Relaxed surfaces of ThGe (Fm-3m)

Miller indices refer to the conventional cell with roughly a = 6.1 Å. A slab's termination, or an adsorbate's site, needn't be the most stable one. Unless it was free, the lattice is the bulk crystal's, which may come from another functional.

A (100) slab (5 Ge and 5 Th atoms), relaxed in r2SCAN:
10
Lattice="4.3082 0 0 0 4.3082 0 0 0 27.8053" pbc="T T F"
Ge 0 0 7.789
Th 2.154 2.154 7.918
Th 0 0 10.859
Ge 2.154 2.154 10.858
Ge 0 0 13.903
Th 2.154 2.154 13.903
Th 0 0 16.947
Ge 2.154 2.154 16.947
Th 2.154 2.154 19.887
Ge 0 0 20.017
